Relaxed surfaces of RbTa3O9 (C2/m)

Miller indices refer to the conventional cell with roughly a = 22.7 Å, b = 3.8 Å, c = 9.1 Å, beta = 86.8°. A slab's termination, or an adsorbate's site, needn't be the most stable one. Unless it was free, the lattice is the bulk crystal's, which may come from another functional.

A (100) slab (36 O, 4 Rb and 12 Ta atoms), relaxed in r2SCAN with the first 32 atoms held:
52
Lattice="3.794 0 0 0 8.9981 0 0 0 37.976" pbc="T T F"
O 1.897 1.567 12.45
O 1.897 7.642 12.57
Ta 0 7.587 13.159
Ta 1.897 3.019 13.523
O 0 2.964 14.112
O 0 0.041 14.232
O 0 6.228 14.365
O 1.897 4.478 15.25
O 1.897 1.636 15.352
Ta 0 1.336 15.838
Ta 0 4.789 15.844
O 0 3.095 16.747
O 0 8.621 16.733
O 0 5.774 17.292
O 0 0.737 17.674
Rb 1.897 7.596 18.732
Rb 1.897 3.547 19.244
O 0 1.407 20.302
O 0 5.369 20.684
O 0 2.521 21.243
O 0 8.048 21.229
Ta 0 0.808 22.138
Ta 0 6.353 22.132
O 1.897 0.508 22.624
O 1.897 6.665 22.726
O 0 4.915 23.611
O 0 2.103 23.744
O 0 8.178 23.864
Ta 1.897 8.123 24.453
Ta 0 3.555 24.818
O 1.897 3.5 25.406
O 1.897 0.577 25.526
Rb 0 3.13 8.36
O 1.897 0.892 8.974
O 1.897 4.795 9.403
O 1.897 7.522 9.949
O 1.897 2.005 9.964
Ta 1.897 0.26 10.829
Ta 1.897 5.836 10.828
O 0 8.986 11.324
O 0 6.13 11.431
O 1.897 4.387 12.316
O 1.897 6.755 25.66
O 0 5.012 26.545
O 0 2.156 26.652
Ta 1.897 1.884 27.147
Ta 1.897 5.307 27.148
O 1.897 0.139 28.012
O 1.897 3.621 28.027
O 1.897 6.347 28.573
O 1.897 1.252 29.002
Rb 0 8.012 29.616
